Relaxed structures: P63/mmc Sm(0001) on Fm-3m GeTe(111)

8 cells of Sm(0001) on 6 of GeTe(111), with [11-20] along [1-21]; the film is strained by +0.2% and +0.2% in the plane and −0.1% along its normal. The learned potential PET-MAD placed the film on the substrate, for up to three pairs of terminations. DFT then relaxed up to 6 Å on each side of the interface, with the rest of the substrate held and the rest of the film rigid, and the same atoms of each slab alone.

The strained slab of P63/mmc Sm(0001) alone (Sm32), relaxed in r2SCAN+rVV10:
32
Lattice="0 7.2808 0 -12.6107 0 0 0 0 21.6" pbc="T T F"
Sm -10.37 1.301 6.439
Sm -4.064 1.301 6.439
Sm -7.217 3.121 6.439
Sm -0.912 3.122 6.439
Sm -10.37 4.942 6.439
Sm -4.065 4.941 6.439
Sm -7.217 6.762 6.439
Sm -0.912 6.761 6.439
Sm -12.55 1.302 9.233
Sm -6.245 1.302 9.234
Sm -9.398 3.122 9.233
Sm -3.092 3.122 9.234
Sm -12.55 4.942 9.233
Sm -6.245 4.942 9.234
Sm -9.398 6.763 9.233
Sm -3.092 6.762 9.234
Sm -10.418 1.308 12.241
Sm -4.112 1.308 12.241
Sm -7.265 3.128 12.241
Sm -0.96 3.128 12.241
Sm -10.418 4.949 12.241
Sm -4.112 4.949 12.241
Sm -7.265 6.769 12.241
Sm -0.96 6.769 12.241
Sm -8.316 1.304 15.02
Sm -2.01 1.304 15.02
Sm -11.469 3.124 15.02
Sm -5.163 3.124 15.02
Sm -8.316 4.944 15.02
Sm -2.01 4.944 15.02
Sm -11.469 6.764 15.02
Sm -5.163 6.764 15.02
